Relaxed structures from a DFT study of these cases:
- Co (P63/mmc)
- pseudomorphic Co on Ni(100)

They can include metastable forms and reference structures, such as a clean host or a free molecule. Learned potentials proposed many of the starting structures, and made any amorphous part.

A clean slab (Ni9, net moment 6.8 μB), relaxed in r2SCAN+rVV10 with the first 2 atoms held:
9
Lattice="2.4508 0 0 0 2.4508 0 0 0 35.9" pbc="T T F"
Ni 0 0 2
Ni 1.225 1.225 3.733
Ni 0 0 5.479
Ni 1.225 1.225 7.213
Ni 0 0 8.945
Ni 1.225 1.225 10.677
Ni 0 0 12.41
Ni 1.225 1.225 14.161
Ni 0 0 15.832

Whole layers (CoNi9, net moment 8.7 μB), relaxed in r2SCAN+rVV10 with the first 2 atoms held:
10
Lattice="2.4508 0 0 0 2.4508 0 0 0 35.9" pbc="T T F"
Ni 0 0 2
Ni 1.225 1.225 3.733
Ni 0 0 5.477
Ni 1.225 1.225 7.21
Ni 0 0 8.941
Ni 1.225 1.225 10.672
Ni 0 0 12.406
Ni 1.225 1.225 14.132
Ni 0 0 15.901
Co 1.225 1.225 17.601

A clean slab (Ni9, net moment 5.8 μB), relaxed in PBEsol with the first 2 atoms held:
9
Lattice="2.4489 0 0 0 2.4489 0 0 0 35.872" pbc="T T F"
Ni 0 0 1.998
Ni 1.224 1.224 3.73
Ni 0 0 5.468
Ni 1.224 1.224 7.202
Ni 0 0 8.932
Ni 1.224 1.224 10.663
Ni 0 0 12.397
Ni 1.224 1.224 14.14
Ni 0 0 15.809

Whole layers (CoNi9, net moment 7.5 μB), relaxed in PBEsol with the first 2 atoms held:
10
Lattice="2.4489 0 0 0 2.4489 0 0 0 35.872" pbc="T T F"
Ni 0 0 1.998
Ni 1.224 1.224 3.73
Ni 0 0 5.468
Ni 1.224 1.224 7.202
Ni 0 0 8.935
Ni 1.224 1.224 10.665
Ni 0 0 12.397
Ni 1.224 1.224 14.122
Ni 0 0 15.892
Co 1.224 1.224 17.573

A clean slab (Ni9, net moment 5.8 μB), relaxed in rev-vdW-DF2 with the first 2 atoms held:
9
Lattice="2.473 0 0 0 2.473 0 0 0 36.2253" pbc="T T F"
Ni 0 0 2.018
Ni 1.236 1.236 3.767
Ni 0 0 5.522
Ni 1.236 1.236 7.274
Ni 0 0 9.022
Ni 1.236 1.236 10.77
Ni 0 0 12.521
Ni 1.236 1.236 14.283
Ni 0 0 15.973

Whole layers (CoNi9, net moment 7.5 μB), relaxed in rev-vdW-DF2 with the first 2 atoms held:
10
Lattice="2.473 0 0 0 2.473 0 0 0 36.2253" pbc="T T F"
Ni 0 0 2.018
Ni 1.236 1.236 3.767
Ni 0 0 5.523
Ni 1.236 1.236 7.274
Ni 0 0 9.024
Ni 1.236 1.236 10.771
Ni 0 0 12.52
Ni 1.236 1.236 14.263
Ni 0 0 16.05
Co 1.236 1.236 17.75

A clean slab (Ni9, net moment 6.1 μB), relaxed in RPBE with the first 2 atoms held:
9
Lattice="2.5128 0 0 0 2.5128 0 0 0 36.8083" pbc="T T F"
Ni 0 0 2.051
Ni 1.256 1.256 3.827
Ni 0 0 5.611
Ni 1.256 1.256 7.391
Ni 0 0 9.167
Ni 1.256 1.256 10.942
Ni 0 0 12.721
Ni 1.256 1.256 14.512
Ni 0 0 16.221

Whole layers (CoNi9, net moment 7.9 μB), relaxed in RPBE with the first 2 atoms held:
10
Lattice="2.5128 0 0 0 2.5128 0 0 0 36.8083" pbc="T T F"
Ni 0 0 2.051
Ni 1.256 1.256 3.827
Ni 0 0 5.612
Ni 1.256 1.256 7.39
Ni 0 0 9.167
Ni 1.256 1.256 10.942
Ni 0 0 12.719
Ni 1.256 1.256 14.488
Ni 0 0 16.307
Co 1.256 1.256 18.029

Whole layers (Co2Ni9, net moment 9.2 μB), relaxed in PBEsol with the first 2 atoms held:
11
Lattice="2.4489 0 0 0 2.4489 0 0 0 35.872" pbc="T T F"
Ni 0 0 1.998
Ni 1.224 1.224 3.73
Ni 0 0 5.467
Ni 1.224 1.224 7.201
Ni 2.448 2.448 8.934
Ni 1.224 1.224 10.666
Ni 2.448 2.448 12.397
Ni 1.224 1.224 14.127
Ni 2.448 2.448 15.87
Co 1.224 1.224 17.619
Co 2.448 2.448 19.274

Whole layers (Co2Ni9, net moment 9.2 μB), relaxed in rev-vdW-DF2 with the first 2 atoms held:
11
Lattice="2.473 0 0 0 2.473 0 0 0 36.2253" pbc="T T F"
Ni 0 0 2.018
Ni 1.236 1.236 3.767
Ni 0 0 5.522
Ni 1.236 1.236 7.274
Ni 0 0 9.023
Ni 1.236 1.236 10.772
Ni 0 0 12.52
Ni 1.236 1.236 14.267
Ni 0 0 16.027
Co 1.236 1.236 17.793
Co 0 0 19.463

Whole layers (Co2Ni9, net moment 9.6 μB), relaxed in RPBE with the first 2 atoms held:
11
Lattice="2.5128 0 0 0 2.5128 0 0 0 36.8083" pbc="T T F"
Ni 0 0 2.051
Ni 1.256 1.256 3.827
Ni 0 0 5.611
Ni 1.256 1.256 7.389
Ni 0 0 9.166
Ni 1.256 1.256 10.942
Ni 0 0 12.717
Ni 1.256 1.256 14.489
Ni 0 0 16.278
Co 1.256 1.256 18.073
Co 2.512 2.512 19.762

Whole layers (Co2Ni9, net moment 10.5 μB), relaxed in r2SCAN+rVV10 with the first 2 atoms held:
11
Lattice="2.4508 0 0 0 2.4508 0 0 0 35.9" pbc="T T F"
Ni 0 0 2
Ni 1.225 1.225 3.733
Ni 0 0 5.479
Ni 1.225 1.225 7.212
Ni 0 0 8.944
Ni 1.225 1.225 10.678
Ni 0 0 12.41
Ni 1.225 1.225 14.137
Ni 0 0 15.888
Co 1.225 1.225 17.642
Co 2.45 2.45 19.366

Whole layers (Co2Ni9, net moment 10.5 μB), relaxed in r2SCAN+rVV10 with the first 2 atoms held:
11
Lattice="2.4508 0 0 0 2.4508 0 0 0 35.9" pbc="T T F"
Ni 0 0 2
Ni 1.225 1.225 3.733
Ni 0 0 5.479
Ni 1.225 1.225 7.213
Ni 0 0 8.945
Ni 1.225 1.225 10.679
Ni 0 0 12.413
Ni 1.225 1.225 14.139
Ni 0 0 15.894
Co 1.225 1.225 17.639
Co 0 1.225 19.635

Whole layers (Co2Ni9, net moment 10.5 μB), relaxed in r2SCAN+rVV10 with the first 2 atoms held:
11
Lattice="2.4508 0 0 0 2.4508 0 0 0 35.9" pbc="T T F"
Ni 0 0 2
Ni 1.225 1.225 3.733
Ni 0 0 5.478
Ni 1.225 1.225 7.211
Ni 2.45 0 8.942
Ni 1.225 1.225 10.675
Ni 2.45 0 12.409
Ni 1.225 1.225 14.14
Ni 2.45 0 15.873
Co 1.224 0 17.901
Co 2.45 1.225 19.626

Whole layers (Co2Ni9, net moment 10.6 μB), relaxed in r2SCAN+rVV10 with the first 2 atoms held:
11
Lattice="2.4508 0 0 0 2.4508 0 0 0 35.9" pbc="T T F"
Ni 0 0 2
Ni 1.225 1.225 3.733
Ni 0 0 5.478
Ni 1.225 1.225 7.212
Ni 2.45 0 8.944
Ni 1.225 1.225 10.677
Ni 2.45 0 12.412
Ni 1.225 1.225 14.144
Ni 0 0 15.871
Co 1.226 0 17.921
Co 2.446 0 19.934

Whole layers (Co3Ni9, net moment 10.8 μB), relaxed in PBEsol with the first 2 atoms held:
12
Lattice="2.4489 0 0 0 2.4489 0 0 0 35.872" pbc="T T F"
Ni 0 0 1.998
Ni 1.224 1.224 3.73
Ni 0 0 5.468
Ni 1.224 1.224 7.201
Ni 0 0 8.934
Ni 1.224 1.224 10.665
Ni 0 0 12.396
Ni 1.224 1.224 14.124
Ni 0 0 15.878
Co 1.225 1.225 17.6
Co 0 0 19.353
Co 1.225 1.225 21.023

Whole layers (Co3Ni9, net moment 10.8 μB), relaxed in rev-vdW-DF2 with the first 2 atoms held:
12
Lattice="2.473 0 0 0 2.473 0 0 0 36.2253" pbc="T T F"
Ni 0 0 2.018
Ni 1.236 1.236 3.767
Ni 0 0 5.522
Ni 1.236 1.236 7.274
Ni 0 0 9.024
Ni 1.237 1.237 10.772
Ni 0 0 12.521
Ni 1.237 1.237 14.266
Ni 0 0 16.037
Co 1.237 1.237 17.776
Co 0 0 19.541
Co 1.237 1.237 21.228

Whole layers (Co3Ni9, net moment 11.3 μB), relaxed in RPBE with the first 2 atoms held:
12
Lattice="2.5128 0 0 0 2.5128 0 0 0 36.8083" pbc="T T F"
Ni 0 0 2.051
Ni 1.256 1.256 3.827
Ni 0 0 5.612
Ni 1.256 1.256 7.39
Ni 0 0 9.168
Ni 1.256 1.256 10.944
Ni 0 0 12.721
Ni 1.256 1.256 14.493
Ni 0 0 16.292
Co 1.256 1.256 18.061
Co 0 0 19.858
Co 1.256 1.256 21.564

Whole layers (Co3Ni9, net moment 12.5 μB), relaxed in r2SCAN+rVV10 with the first 2 atoms held:
12
Lattice="2.4508 0 0 0 2.4508 0 0 0 35.9" pbc="T T F"
Ni 0 0 2
Ni 1.225 1.225 3.733
Ni 0.001 0 5.478
Ni 1.227 1.225 7.212
Ni 0.002 0 8.944
Ni 1.229 1.225 10.678
Ni 0.004 0 12.411
Ni 1.23 1.225 14.136
Ni 0.006 0 15.894
Co 1.227 1.225 17.639
Co 2.449 1.225 19.722
Co 1.255 1.225 21.736

Whole layers (Co3Ni9, net moment 12.4 μB), relaxed in r2SCAN+rVV10 with the first 2 atoms held:
12
Lattice="2.4508 0 0 0 2.4508 0 0 0 35.9" pbc="T T F"
Ni 0 0 2
Ni 1.225 1.225 3.733
Ni 0.001 0 5.478
Ni 1.226 1.225 7.212
Ni 0.001 0 8.944
Ni 1.227 1.225 10.677
Ni 0.002 0 12.411
Ni 1.228 1.225 14.143
Ni 0.003 0 15.874
Co 1.229 0 17.907
Co 0.004 1.225 19.636
Co 1.231 1.225 21.633

Whole layers (Co3Ni9, net moment 12.5 μB), relaxed in r2SCAN+rVV10 with the first 2 atoms held:
12
Lattice="2.4508 0 0 0 2.4508 0 0 0 35.9" pbc="T T F"
Ni 0 0 2
Ni 1.225 1.225 3.733
Ni 2.45 0 5.479
Ni 1.224 1.225 7.214
Ni 2.449 0 8.946
Ni 1.224 1.225 10.68
Ni 2.449 0 12.415
Ni 1.223 1.225 14.147
Ni 2.449 0 15.877
Co 1.223 0 17.924
Co 2.448 0 19.987
Co 1.223 1.225 21.704

Whole layers (Co3Ni9, net moment 12.2 μB), relaxed in r2SCAN+rVV10 with the first 2 atoms held:
12
Lattice="2.4508 0 0 0 2.4508 0 0 0 35.9" pbc="T T F"
Ni 0 0 2
Ni 1.225 1.225 3.733
Ni 0 0 5.478
Ni 1.226 1.225 7.212
Ni 0 2.45 8.944
Ni 1.226 1.225 10.677
Ni 0.001 2.45 12.41
Ni 1.226 1.224 14.137
Ni 0.001 2.449 15.886
Co 1.226 1.224 17.637
Co 0.001 2.449 19.405
Co 1.227 1.224 21.13

Whole layers (CoNi9, net moment 8.6 μB), relaxed in r2SCAN+rVV10 with the first 2 atoms held:
10
Lattice="2.4508 0 0 0 2.4508 0 0 0 35.9" pbc="T T F"
Ni 0 0 2
Ni 1.225 1.225 3.733
Ni 0 0 5.477
Ni 1.225 1.225 7.211
Ni 0 0 8.945
Ni 1.225 1.225 10.675
Ni 0 0 12.402
Ni 1.225 1.225 14.154
Co 0 0 15.92
Ni 1.225 1.225 17.587

Whole layers (CoNi9, net moment 7.5 μB), relaxed in PBEsol with the first 2 atoms held:
10
Lattice="2.4489 0 0 0 2.4489 0 0 0 35.872" pbc="T T F"
Ni 0 0 1.998
Ni 1.224 1.224 3.73
Ni 0 0 5.468
Ni 1.224 1.224 7.203
Ni 0 0 8.937
Ni 1.224 1.224 10.666
Ni 0 0 12.395
Ni 1.224 1.224 14.148
Co 0 0 15.885
Ni 1.224 1.224 17.535

Whole layers (CoNi9, net moment 7.5 μB), relaxed in rev-vdW-DF2 with the first 2 atoms held:
10
Lattice="2.473 0 0 0 2.473 0 0 0 36.2253" pbc="T T F"
Ni 0 0 2.018
Ni 1.236 1.236 3.767
Ni 0 0 5.523
Ni 1.236 1.236 7.274
Ni 0 0 9.025
Ni 1.236 1.236 10.771
Ni 0 0 12.517
Ni 1.236 1.236 14.287
Co 0 0 16.041
Ni 1.236 1.236 17.71

Whole layers (CoNi9, net moment 7.9 μB), relaxed in RPBE with the first 2 atoms held:
10
Lattice="2.5128 0 0 0 2.5128 0 0 0 36.8083" pbc="T T F"
Ni 0 0 2.051
Ni 1.256 1.256 3.827
Ni 0 0 5.612
Ni 1.256 1.256 7.391
Ni 0 0 9.17
Ni 1.256 1.256 10.944
Ni 0 0 12.716
Ni 1.256 1.256 14.515
Co 0 0 16.3
Ni 1.256 1.256 17.989
